Relaxed structures: Re3Hf on amorphous HfO2

The learned potential PET-MAD made the oxide and the electrode by melting and quenching. DFT then relaxed the atoms toward forces of 0.1 eV/Å.

A periodic stack of oxide and electrode (Hf60O84Re55), relaxed in r2SCAN:
199
Lattice="10.5 0 0 0 10.5 0 0 0 26.5167" pbc="T T T"
O 10.263 10.113 0.137
O 8.502 2.85 0.299
Hf 3.964 5.886 0.324
Hf 5.012 0.393 0.404
Hf 7.055 7.146 0.571
O 6.965 9.965 0.718
O 0.909 2.218 1.068
O 0.281 7.883 1.287
O 0.573 4.796 1.6
O 5.629 5.833 1.576
O 3.406 4.331 1.719
O 8.607 6.51 1.896
O 3.162 6.9 1.898
O 4.57 9.549 1.875
O 8.788 0.67 2.057
O 1.83 9.938 2.115
Hf 10.435 9.708 2.189
O 5.654 1.315 2.292
O 6.748 8.083 2.442
Hf 1.856 3.377 2.597
Hf 0.05 6.41 2.633
Hf 6.64 10.044 2.82
Hf 3.131 8.641 3.011
Hf 4.439 5.443 3.226
O 9.315 8.533 3.532
O 2.625 1.76 3.617
Hf 9.184 1.818 3.682
O 0.116 3.236 3.732
Hf 7.806 6.963 3.769
O 1.328 7.522 3.86
O 5.161 3.646 3.971
O 0.013 0.337 4.119
Hf 4.626 1.724 4.067
O 4.35 7.337 4.147
O 2.65 4.655 4.195
O 9.45 5.808 4.221
O 5.311 10.282 4.398
O 7.862 0.32 4.493
O 6.336 5.791 4.471
O 8.163 3.204 4.638
O 2.553 9.549 4.895
O 7.171 8.284 5.217
Hf 1.727 0.876 5.414
Hf 9.275 9.433 5.426
Hf 6.477 3.903 5.638
Hf 9.82 4.281 5.578
O 5.999 1.933 5.652
Hf 5.323 7.242 5.903
Hf 1.45 7.957 5.895
O 3.453 1.784 6.014
O 0.173 2.324 6.142
O 0.837 5.711 6.101
Hf 6.441 0.037 6.167
Hf 2.763 4.987 6.283
O 4.92 5.189 6.411
O 3.197 7.039 6.385
O 0.608 9.931 6.434
O 8.069 4.89 6.479
O 9.828 7.824 6.534
O 5.262 9.055 6.865
O 8.202 10.021 6.997
Re 3.908 2.236 7.944
Hf 0.141 2.599 8.223
Hf 0.409 5.892 8.239
Re 1.2 9.763 8.44
Hf 8.071 4.629 8.528
Hf 8.851 8.589 8.51
Hf 5.008 5.084 8.563
Re 2.86 7.14 8.572
Re 2.429 4.034 8.835
Hf 5.294 8.624 8.865
Re 6.141 2.447 9.15
Re 2.362 1.149 9.459
Re 10.038 0.367 9.983
Re 7.23 6.989 10.062
Re 0.585 8.084 10.085
Re 4.658 0.583 10.349
Re 7.405 0.044 10.36
Re 8.596 2.697 10.415
Re 3.069 8.808 10.645
Re 2.331 5.876 10.779
Re 4.053 3.415 10.857
Re 4.79 6.493 10.887
Re 6.536 4.492 10.965
Hf 0.975 2.933 11.184
Hf 9.71 5.807 11.313
Re 8.96 8.685 11.546
Re 6.035 8.706 11.646
Re 6.251 1.842 11.866
Re 1.266 10.472 11.891
Re 9.176 1.088 12.335
Re 1.109 7.899 12.576
Re 4.358 10.3 12.709
Re 3.361 2.123 12.947
Re 3.609 7.502 12.923
Re 4.608 4.812 12.997
Re 7.261 3.762 13.225
Re 9.726 3.755 13.251
Re 7.11 10.303 13.274
Hf 6.804 6.673 13.385
Hf 1.689 5.114 13.504
Re 0.949 1.846 13.876
Re 9.928 9.589 13.901
Re 9.504 6.72 14.038
Re 5.559 2.046 14.444
Hf 2.45 9.893 14.44
Re 5.301 8.733 14.846
Hf 8.769 1.561 15.022
Re 1.101 7.633 15.078
Re 4.107 6.433 15.161
Re 3.379 3.691 15.276
Re 8.585 4.745 15.416
Re 7.906 8.857 15.43
Re 5.913 4.504 15.461
Re 0.319 3.563 15.767
Re 6.612 0.416 16.239
Re 0.436 10.081 16.21
Re 2.436 1.457 16.345
Re 1.775 5.64 16.544
Re 8.954 7.064 16.698
Re 4.25 10.21 16.654
Re 3.042 8.073 16.976
Re 8.194 2.767 17.275
Hf 5.095 2.378 17.381
Re 4.335 5.293 17.484
Re 7.076 5.084 17.572
Re 10.474 1.952 17.742
Re 2.243 3.465 17.792
Hf 5.971 7.899 17.753
Re 0.591 7.979 17.799
Hf 8.812 10.16 17.854
Hf 10.044 4.968 18.166
Hf 1.752 10.24 18.718
Hf 2.812 6.507 19.307
O 5.185 1.993 19.468
O 5.933 8.967 19.67
O 8.171 0.023 19.821
Hf 3.955 3.538 19.935
Hf 6.201 0.444 20.218
O 10.269 5.025 20.183
O 7.2 6.692 20.366
Hf 0.963 3.365 20.52
O 4.175 7.18 20.715
Hf 9.874 0.164 20.807
O 2.574 4.987 20.803
O 1.488 10.147 21.041
O 2.71 2.269 21.11
O 9.997 2.119 21.229
Hf 8.979 6.292 21.167
O 5.155 4.477 21.445
Hf 6.069 7.888 21.421
O 9.667 8.579 21.573
O 6.899 1.688 21.709
O 4.757 0.229 21.818
O 8.349 4.496 21.921
Hf 2.903 0.631 22.291
Hf 3.836 5.828 22.257
Hf 1.096 8.327 22.296
O 6.937 9.582 22.346
Hf 6.691 3.604 22.364
O 0.757 3.621 22.707
O 2.065 6.687 22.828
O 7.741 7.189 22.816
O 9.589 0.323 22.854
O 10.101 6.28 22.927
O 2.73 9.228 23.12
O 4.875 7.363 23.183
Hf 9.69 2.394 23.293
Hf 8.639 8.994 23.519
Hf 6.29 0.721 23.565
O 5.057 2.407 23.652
O 3.19 4.582 23.687
Hf 1.121 5.158 23.922
O 7.677 2.43 23.954
O 6.741 4.825 23.996
O 2.334 1.378 24.104
O 0.158 8.649 24.092
Hf 8.497 5.962 24.352
O 9.569 4.14 24.553
Hf 3.915 8.402 24.669
O 7.83 10.404 24.702
Hf 3.535 2.989 24.86
O 4.983 10.103 24.902
O 10.296 1.751 25.201
O 8.259 7.761 25.349
O 1.687 3.82 25.52
O 0.07 6.102 25.536
O 2.622 6.906 25.535
Hf 6.822 3.628 25.643
O 2.325 9.449 25.807
O 4.848 4.146 25.948
Hf 0.826 7.982 25.891
Hf 1.481 0.827 26.034
O 6.365 1.649 26.042
O 5.197 7.39 26.058
O 7.664 5.385 26.241
Hf 8.372 0.811 26.452
O 3.401 1.565 26.485
Hf 10.374 3.724 26.459

A periodic stack of oxide and electrode (Hf60O84Re55), relaxed in r2SCAN:
199
Lattice="10.5 0 0 0 10.5 0 0 0 25.9018" pbc="T T T"
O 4.813 0.738 0.143
Hf 5.599 2.689 0.106
Hf 8.223 10.291 0.154
O 6.824 8.906 0.267
O 9.868 8.229 0.376
O 1.305 5.308 0.587
Hf 2.686 6.958 0.667
O 4.026 8.503 0.736
O 7.379 1.514 0.762
O 4.346 5.94 1.231
O 7.424 6.445 1.221
Hf 5.712 7.615 1.474
O 2.701 0.17 1.694
O 6.459 3.794 1.729
O 9.627 10.354 1.659
O 4.329 2.694 1.75
O 9.799 2.928 1.752
Hf 0.827 1.065 1.918
Hf 4.603 0.596 2.239
Hf 0.504 4.504 2.33
O 9.808 6.189 2.342
O 1.705 7.575 2.35
Hf 10.242 8.351 2.413
Hf 7.928 2.583 2.544
O 5.762 9.381 2.649
Hf 4.683 4.537 2.719
O 1.502 2.71 2.958
O 2.701 5.111 3.124
O 8.259 8.327 3.073
Hf 7.96 6.184 3.245
O 5.871 6.221 3.262
O 6.214 1.357 3.475
O 0.808 10.365 3.626
O 8.182 4.212 3.736
O 8.678 1.09 3.752
Hf 7.355 9.971 3.915
O 3.748 0.637 4.06
O 0.577 4.872 4.357
Hf 1.928 6.718 4.359
O 0.247 7.754 4.453
O 4.251 3.449 4.61
Hf 2.089 3.514 4.828
O 3.109 8.229 5.103
Hf 2.363 10.111 5.146
O 8.548 6.5 5.167
Hf 10.091 0.852 5.26
Hf 5.177 1.348 5.396
O 1.62 1.63 5.532
O 8.727 9.645 5.469
O 6.082 9.746 5.477
O 9.622 2.78 5.761
O 2.677 5.397 5.815
Hf 8.491 4.575 5.887
O 6.554 4.183 6.197
O 0.665 9.757 6.241
O 7.029 1.528 6.269
Hf 9.714 7.906 6.354
Hf 4.535 4.585 6.532
O 3.882 0.003 6.553
O 4.976 6.571 6.684
Hf 4.81 8.557 6.808
O 4.717 2.362 7.085
O 0.926 7.167 7.204
Hf 7.557 10.29 7.236
Hf 1.542 5.213 7.743
Re 2.375 2.641 7.821
Hf 10.059 2.662 7.777
Hf 6.74 2.897 7.99
Re 0.275 10.455 8.136
Re 7.63 7.083 8.428
Re 9.05 5.071 8.549
Hf 4.453 0.77 8.628
Re 4.926 6.356 8.763
Hf 1.026 7.996 9.193
Re 3.972 3.876 9.298
Re 6.119 8.952 9.277
Re 9 9.15 9.327
Re 7.292 0.867 9.8
Re 3.671 8.474 9.783
Re 2.145 0.105 9.868
Re 1.287 2.963 10.045
Re 6.63 4.953 9.984
Re 9.969 1.071 10.257
Re 8.576 3.311 10.323
Re 0.433 5.264 10.299
Re 2.858 5.998 10.353
Re 8.857 6.949 10.693
Re 5.863 2.506 10.946
Re 6.237 7.202 11.181
Re 4.88 10.337 11.373
Re 3.318 2.172 11.452
Re 7.484 9.479 11.589
Re 4.724 4.898 11.713
Re 10.015 9.326 11.951
Re 0.825 7.059 12.055
Re 2.154 9.222 12.056
Re 8.491 1.402 12.233
Re 1.028 1.19 12.267
Re 3.942 7.435 12.291
Hf 10.147 3.931 12.606
Re 7.166 3.807 12.769
Re 8.222 7.064 13.164
Re 3.593 0.408 13.536
Re 6.188 1.049 13.502
Re 4.512 3.067 13.497
Re 5.856 8.731 13.533
Hf 2.514 5.182 13.59
Hf 5.664 5.915 14.188
Hf 8.455 9.843 14.312
Re 1.902 2.39 14.421
Re 0.889 10.23 14.424
Re 8.945 2.282 14.541
Hf 0.046 7.374 14.68
Re 8.611 5.089 14.775
Hf 3.073 8.166 14.779
Re 6.682 3.342 15.265
Re 0.506 4.198 15.469
Re 4.578 1.72 15.747
Re 5.403 9.812 15.746
Re 7.567 7.572 15.812
Re 4.184 4.398 16
Re 2.745 0.076 16.157
Re 7.321 1.001 16.313
Re 10.433 0.996 16.277
Re 2.272 5.926 16.443
Re 7.082 5.333 16.828
Re 9.508 9.285 16.807
Re 9.798 6.079 17.035
Hf 2.177 2.593 17.34
Hf 9.059 3.167 17.279
Hf 4.79 7.033 17.365
Hf 1.461 8.518 17.552
Re 6.76 9.058 17.591
Hf 5.719 2.946 17.97
Re 0.931 4.824 18.265
Hf 8.732 7.648 18.843
Hf 3.638 0.164 18.983
Hf 8.431 0.498 18.986
O 5.254 1.421 19.296
O 2.359 1.767 19.275
O 9 2.579 19.306
O 4.695 6.78 19.42
O 1.821 9.414 19.403
O 7.507 9.244 19.653
O 5.143 3.889 19.768
Hf 8.554 4.65 19.899
O 2.298 5.204 19.994
Hf 0.572 2.203 20.094
O 0.097 4.232 20.209
O 7.521 6.544 20.318
Hf 5.795 8.273 20.26
O 4.37 9.502 20.432
O 10.117 0.437 20.46
Hf 4.113 5.337 20.645
O 9.998 7.488 20.627
O 7.351 0.944 20.892
Hf 0.608 9.184 21.014
Hf 5.785 2.332 21.121
O 7.398 3.754 21.205
Hf 0.839 5.834 21.346
O 1.981 7.58 21.411
O 4.153 1.603 21.851
O 1.393 2.042 21.975
O 9.337 5.334 21.952
Hf 8.335 7.205 22.107
O 6.598 8.367 22.241
O 4.669 4.092 22.274
O 9.248 9.143 22.349
O 4.336 6.647 22.386
Hf 8.177 0.573 22.641
O 1.912 4.71 22.651
O 9.405 2.156 23.01
Hf 3.103 2.76 22.988
O 1.223 9.612 22.984
O 6.806 2.196 23.103
Hf 8.041 3.797 23.128
O 7.067 5.712 23.14
Hf 2.749 7.76 23.252
O 0.605 6.845 23.454
Hf 0.691 1.256 23.855
Hf 4.988 5.294 23.917
O 4.115 9.119 23.953
O 2.795 1.084 24.068
Hf 6.04 8.704 24.149
O 8.432 7.613 24.198
O 7.091 10.382 24.186
Hf 10.336 8.56 24.359
O 9.568 0.024 24.521
O 1.198 3.067 24.508
Hf 0.933 4.977 24.515
O 3.048 6.161 24.608
O 4.216 3.535 24.739
O 9.38 4.821 24.659
O 6.722 4.194 24.946
O 5.82 6.863 25.077
O 1.857 8.424 25.206
Hf 7.806 5.991 25.258
Hf 3.022 10.253 25.551
O 1.118 0.674 25.833

A periodic stack of oxide and electrode (Hf60O84Re55), relaxed in r2SCAN:
199
Lattice="10.5 0 0 0 10.5 0 0 0 26.1262" pbc="T T T"
Hf 0.977 4.011 0.302
O 1.443 0.629 0.399
O 6.67 0.581 0.397
O 4.468 5.269 0.452
Hf 6.175 9.105 0.73
O 7.375 4.667 0.788
O 9.863 5.706 0.822
O 7.154 7.327 0.806
O 2.126 8.546 1.334
O 2.742 3.252 1.421
O 1.783 5.614 1.397
O 8.417 2.014 1.483
O 5.105 2.348 1.521
O 4.078 10.219 1.561
Hf 5.917 5.943 1.746
Hf 10.403 0.959 1.762
Hf 0.542 7.27 1.782
O 10.074 9.182 1.79
O 0.068 3.144 1.906
O 5.098 7.79 2.218
Hf 8.61 3.979 2.333
Hf 6.667 1.265 2.392
O 7.252 9.77 2.525
Hf 3.491 1.588 2.607
Hf 3.448 8.662 2.85
O 1.583 0.927 3.028
Hf 2.759 4.854 3.027
O 7.433 5.712 3.05
O 4.737 5.203 3.277
O 2.209 7.125 3.357
O 9.911 7.131 3.433
O 7.049 3.028 3.458
Hf 9.034 9.232 3.539
O 9.537 0.646 3.591
O 5.132 0.912 3.728
O 3.499 3.087 4.02
O 9.413 4.503 4.066
O 3.215 9.869 4.419
O 1.544 5.079 4.575
O 0.476 9.091 4.618
Hf 5.587 3.888 4.73
Hf 8.339 6.243 4.74
O 7.993 8.203 5.003
Hf 1.266 0.435 5.075
Hf 1.017 7.204 5.133
O 1.134 2.468 5.294
Hf 4.806 0.124 5.635
O 6.874 5.168 5.625
O 6.913 0.086 5.704
Hf 0.047 4.056 5.715
O 5.079 2.299 5.928
O 4.185 4.902 5.975
O 9.996 6.131 6.002
O 5.222 8.548 6.08
Hf 2.945 3.183 6.243
O 2.657 7.353 6.206
O 2.942 0.966 6.318
O 10.097 0.419 6.38
O 8.874 3.235 6.395
Hf 8.193 1.314 6.67
Hf 4.465 6.766 6.911
Hf 7.145 8.711 6.975
O 1.442 4.305 7.218
Hf 7.533 4.443 7.524
Re 5.884 2.514 7.857
Re 9.582 7.028 7.934
Re 1.852 7.828 8.069
Hf 10.29 9.833 8.115
Re 2.992 1.561 8.427
Re 4.373 4.296 8.977
Re 7.452 0.171 9.124
Hf 1.339 4.302 9.261
Re 6.134 6.624 9.281
Re 2.733 9.661 9.383
Re 5.361 9.008 9.541
Re 0.878 1.434 9.562
Re 8.633 2.459 9.603
Re 9.076 5.361 9.636
Re 3.512 6.677 9.611
Re 8.312 8.196 9.721
Hf 5.199 1.362 10.078
Re 6.564 4.162 10.181
Re 0.499 7.793 10.232
Re 9.389 10.332 10.727
Re 2.677 1.873 11.269
Re 3.803 4.234 11.329
Re 7.574 6.536 11.517
Re 1.233 9.725 11.677
Re 10.495 2.333 11.807
Re 10.401 5.561 11.823
Re 2.27 6.518 11.807
Re 3.821 10.068 11.751
Re 7.59 1.641 11.866
Re 8.509 3.988 11.956
Hf 4.907 7.288 11.967
Hf 6.899 9.515 12.112
Re 9.493 8.111 12.506
Re 5.147 1.819 12.655
Re 1.836 4.084 12.896
Hf 5.909 4.616 12.962
Re 9.475 0.584 13.322
Re 2.868 8.312 13.618
Hf 1.963 1.243 13.948
Re 10.117 3.398 14.126
Hf 8.25 5.895 14.104
Re 3.51 5.647 14.157
Re 4.616 10.123 14.166
Re 7.635 2.872 14.323
Re 0.697 9.333 14.307
Hf 0.571 6.499 14.447
Re 6.923 0.451 14.612
Re 8.593 8.864 14.842
Hf 4.501 3.047 14.929
Hf 5.519 7.506 15.184
Re 1.603 4.275 15.706
Re 6.379 4.865 16.121
Re 2.624 7.72 16.14
Hf 9.558 0.647 16.225
Re 9.012 4.345 16.222
Re 2.149 10.169 16.404
Re 4.645 0.539 16.479
Re 6.852 2.227 16.624
Re 8.348 6.976 16.609
Re 2.502 2.198 16.698
Re 0.16 8.272 16.725
Re 6.828 9.536 16.883
Hf 3.93 5.587 17.233
Re 0.427 5.806 17.347
Re 4.612 3.022 17.76
Re 4.257 8.813 17.861
Re 6.202 7.293 17.986
Hf 0.006 2.967 18.101
Re 8.852 9.053 18.123
Hf 6.051 0.895 18.902
Hf 2.65 0.849 18.982
Hf 1.696 8.331 19.1
O 4.255 4.583 19.16
O 1.114 6.318 19.328
O 6.582 6.061 19.677
O 9.544 3.94 19.838
O 1.211 2.381 19.953
O 9.08 8.91 20.011
O 1.196 10.143 19.961
O 6.527 2.607 20.165
Hf 1.016 4.591 20.242
Hf 7.689 4.373 20.346
O 4.309 0.993 20.364
Hf 4.464 6.219 20.487
Hf 7.537 7.816 20.579
Hf 4.524 9.398 20.715
O 6.561 10.271 20.684
Hf 4.451 3.099 20.779
O 9.061 1.266 20.918
O 3.019 7.743 20.876
Hf 0.368 0.933 21.345
O 2.876 4.721 21.278
O 8.535 6.125 21.276
O 5.63 7.708 21.484
O 5.535 4.773 21.614
Hf 7.3 1.393 21.834
O 2.895 10.087 21.882
O 3.101 2.421 22.213
O 7.768 3.479 22.189
O 0.461 4.864 22.243
O 0.523 7.683 22.411
O 5.523 2.223 22.599
O 7.847 8.339 22.651
O 0.731 2.292 22.893
Hf 9.695 6.278 22.876
Hf 2.228 8.445 22.9
O 5.184 9.848 22.946
O 10.409 10.345 23.111
Hf 3.971 0.889 23.201
Hf 2.081 3.905 23.184
O 3.879 7.158 23.283
Hf 6.346 4.301 23.47
Hf 5.878 8.08 23.606
O 7.866 0.838 23.705
O 8.438 5.074 24.044
O 4.111 4.351 24.131
Hf 8.879 9.377 24.095
O 2.264 10.397 24.145
O 6.216 6.197 24.384
Hf 0.616 1.213 24.629
O 9.451 7.485 24.702
O 1.723 5.311 24.773
O 2.168 7.998 24.956
O 7.094 8.993 25.022
O 2.091 2.83 25.06
O 6.335 3.043 25.084
Hf 3.486 6.335 25.064
O 4.155 1.164 25.213
O 9.934 2.784 25.45
Hf 7.95 1.797 25.511
O 9.483 0.248 25.638
O 4.637 8.408 25.595
Hf 8.255 6.119 25.721
Hf 4.284 3.066 25.871
Hf 2.905 9.716 25.955

A periodic stack of oxide and electrode (Hf60O84Re55), relaxed in r2SCAN:
199
Lattice="10.5 0 0 0 10.5 0 0 0 26.0047" pbc="T T T"
O 5.143 0.81 0.332
Hf 3.496 2.339 0.476
Hf 3.326 7.389 0.474
O 1.456 1.693 0.728
Hf 7.452 7.488 0.853
O 4.273 5.67 0.954
O 9.175 3.26 1.083
O 8.307 0.531 1.231
O 3.116 9.451 1.228
O 9.227 6.379 1.309
O 1.521 6.593 1.346
Hf 7.028 2.179 1.419
O 5.228 3.22 1.384
O 6.816 5.569 1.6
O 5.284 7.803 1.618
Hf 5.19 9.869 1.745
O 0.525 10.005 1.914
O 2.601 3.956 2.172
O 3.606 1.329 2.327
Hf 8.759 4.744 2.385
O 7.666 8.646 2.577
Hf 9.257 10.124 2.847
O 6.268 0.727 2.871
O 7.476 3.234 3.038
Hf 5.267 6.104 2.957
Hf 2.242 10.421 3.026
Hf 1.716 5.524 3.153
O 10.457 4.421 3.414
O 3.393 6.708 3.455
Hf 3.519 2.955 3.645
O 4.287 9.631 3.598
O 1.712 1.65 4.007
O 5.106 4.32 4.011
O 7.743 5.719 4.019
O 9.491 1.179 4.075
O 9.683 8.492 4.072
O 5.725 7.496 4.411
Hf 7.781 7.794 4.517
O 1.945 9.118 4.521
Hf 5.684 0.238 4.8
O 2.263 4.122 4.775
Hf 0.413 2.937 4.913
Hf 6.888 3.832 4.952
O 1.125 6.49 4.955
O 4.23 1.67 5.063
Hf 3.732 8.093 5.126
O 7.45 9.785 5.22
O 8.877 3.384 5.5
O 6.726 1.888 5.635
Hf 0.403 8.263 5.817
Hf 8.651 1.042 5.994
O 4.431 9.743 6.12
O 10.067 10.036 6.2
O 8.741 7.227 6.253
O 4.127 6.254 6.357
O 0.527 4.258 6.604
O 6.888 5.068 6.553
Hf 2.126 5.749 6.715
O 2.363 7.997 6.735
Hf 9.101 5.147 6.837
Hf 3.516 1.043 6.881
Re 0.374 0.77 7.677
Re 6.086 2.127 7.832
Hf 5.341 5.507 7.867
Hf 8.231 7.828 8.225
Hf 0.867 3.412 8.521
Hf 2.636 8.636 8.739
Re 9.005 1.862 8.808
Re 4.012 3.163 8.829
Re 0.252 6.853 8.906
Re 2.302 0.98 9.218
Re 4.982 0.482 9.256
Re 7.57 10.378 9.283
Re 8.866 5.215 9.524
Re 2.397 5.685 9.577
Re 10.276 9.687 9.591
Re 5.79 8.51 9.787
Hf 6.739 3.038 10.389
Re 6.662 6.15 10.394
Re 4.487 4.503 10.9
Re 4.05 6.976 10.959
Re 9.722 3.126 11.078
Hf 8.832 7.845 11.111
Re 1.884 3.469 11.163
Re 0.444 5.584 11.239
Re 1.458 7.933 11.34
Re 3.577 9.679 11.326
Re 8.778 0.819 11.35
Re 1.072 0.873 11.364
Re 3.884 1.792 11.36
Re 6.19 0.394 11.503
Re 8.441 5.372 12.322
Hf 6.093 8.236 12.509
Re 10.099 9.54 12.664
Re 5.929 5.372 12.917
Re 7.846 2.9 13.101
Re 5.27 2.848 13.227
Re 10.496 3.917 13.377
Hf 3.004 4.932 13.374
Re 3.409 7.716 13.364
Re 1.852 9.967 13.442
Re 2.326 2.153 13.542
Hf 7.777 0.136 13.837
Hf 4.489 0.015 13.904
Hf 0.365 6.928 13.857
Re 10.38 1.395 14.039
Re 8.314 7.851 14.029
Re 8.247 5.348 14.977
Re 6.069 4.137 15.328
Hf 5.445 7.145 15.458
Re 10.208 9.453 15.463
Re 6.368 1.537 15.628
Re 3.873 2.429 15.587
Re 8.683 2.972 15.608
Re 2.633 8.837 15.621
Hf 1.155 3.707 15.749
Re 2.49 6.312 15.723
Re 1.84 0.794 15.914
Re 7.419 9.674 16.314
Re 8.391 7.359 16.544
Re 4.702 10.216 16.726
Re 9.229 0.877 16.758
Re 4.102 4.732 16.853
Re 0.444 7.284 16.957
Re 3.677 7.702 17.537
Hf 6.952 5.332 17.745
Re 1.125 9.574 17.656
Hf 5.523 2.326 17.973
Re 2.448 2.937 18.052
Re 1.665 5.427 18.072
Hf 9.818 3.838 18.19
Re 3.403 0.752 18.528
Hf 6.189 8.421 18.465
O 9.228 1.818 18.576
O 8.143 4.462 19.369
Hf 0.287 1.107 19.635
Hf 4.278 5.822 19.561
O 6.372 6.359 19.577
O 4.235 7.925 19.611
O 0.495 9.602 19.556
O 6.433 2.141 19.789
O 2.139 5.957 20.004
Hf 0.584 7.584 20.061
O 6.302 9.422 20.355
O 10.235 3.155 20.489
O 8.989 8.082 20.473
Hf 1.677 4.035 20.618
O 3.915 4.169 20.633
O 3.613 0.38 20.739
Hf 8.205 6.13 20.744
Hf 8.052 2.805 20.911
O 8.912 0.66 21.027
Hf 4.652 2.33 20.977
O 10.243 5.996 21.096
Hf 4.471 9.023 21.272
O 1.766 8.197 21.499
O 0.99 1.101 21.562
Hf 7.881 9.278 21.63
O 6.172 3.32 21.913
O 8.441 4.639 22.106
O 7.33 7.188 22.233
O 4.158 7.173 22.276
O 2.936 2.797 22.373
O 1.701 5.035 22.546
Hf 2.602 0.811 22.743
Hf 9.938 1.071 22.916
O 4.885 1.201 22.912
O 8.19 2.166 22.864
O 5.996 9.16 22.896
Hf 10.245 5.076 23.068
O 3.433 9.495 23.059
O 8.837 9.828 23.342
Hf 2.229 7.708 23.355
O 0.045 2.986 23.613
Hf 5.777 7.112 23.565
O 0.229 7.001 23.717
O 1.041 10.437 23.745
Hf 6.381 2.508 23.751
Hf 3.167 4.385 23.849
O 5.098 5.226 23.923
O 6.831 0.713 24.487
Hf 5.018 10.191 24.496
O 2.713 6.215 24.729
O 3.095 0.741 24.946
O 4.586 3.13 24.867
O 4.473 8.18 24.921
O 9.93 1.01 25.214
O 10.232 4.998 25.173
O 6.848 6.476 25.2
O 2.152 3.586 25.343
Hf 8.327 10.174 25.334
O 1.641 8.39 25.383
O 7.106 3.27 25.537
Hf 0.145 2.986 25.687
Hf 0.126 6.885 25.823
Hf 1.361 10.413 25.772
Hf 5.741 4.762 25.907
O 9.168 8.406 25.883
O 6.609 9.223 26.002
